Crystal record: ZrTeH2 (R3m)

This crystal was built from ZrSH2 (R3m; itself a constructed crystal) by replacing S by Te.

Method
VASP relaxed the cell in HSE06, with PBE PAW potentials (H, Zr_sv, Te_GW), a 520 eV cutoff, Gaussian smearing of 0.02 eV, 25% exact exchange screened at 0.2 1/Å, and energies, forces and stresses corrected to twice the k-points along each axis by r2SCAN's change. That geometry also served for RPA@r2SCAN (VASP). A copy was also relaxed with r2SCAN (VASP).

Computing times, on virtual CPUs of a shared Intel Xeon server
Method | k-points | One run
HSE06 (VASP) | 6×6×6 | not given
r2SCAN (VASP) | 10×10×10 | not given
TASK (GPAW) | 10×10×10 | 93 s on 2 CPUs
TASK (GPAW, second run) | 10×10×10 | 91 s on 2 CPUs
HSEsol (VASP) | 6×6×6 | not given
RPA@r2SCAN (VASP) | n/a | not given
One run is the wall time to compute the 4-atom cell from scratch, at fixed geometry with those k-points, plus any analysis of its bands, orbitals and charges, which differs between methods. Semilocal runs correct the energies, forces and stresses of HSE06 (VASP) for a coarse k-mesh, and a single run's time leaves them out. The RPA's time for a cell covers about twenty starts of its program, on the primitive cell and several k-meshes, which count as one run.

Spin-orbit coupling is left out of the properties listed below, though the crystal holds Te. The RPA's numerical error is about 5 meV per atom in a crystal with a clear gap and 15 in one without, or at times three times that, so it doesn't resolve smaller differences.

Structure
The crystal is trigonal (R3m). Its primitive cell in fractional coordinates:
a, b, c = 3.591, 3.591, 5.412 Å; α, β, γ = 109.37°, 109.37°, 60°
H 0.6872 0.6872 0.0616
H 0.3863 0.3863 0.159
Te 0.2057 0.2057 0.6171
Zr 0.0052 0.0052 0.0155

Stability
At 0 K, PBEsol in the program Quantum ESPRESSO finds no imaginary vibration at the zone centre.

Properties
Property | HSE06 | r2SCAN | RPA@r2SCAN
Band gap (eV) | 0.67 | 0.43 | n/a
Formation energy (eV/atom) | −0.702 | −0.686 | −0.640
Volume per atom (Å³) | 13.96 | 14.24 | n/a
Harmonic-mean electron mass (m_e) | n/a | 0.316 | n/a

In HSE06 the gap is indirect. Local-orbital PBEsol in the program GPAW disagrees on the band gap, giving 0.00 eV. AM05 in the program VASP disagrees on the band gap, giving 0.02 eV.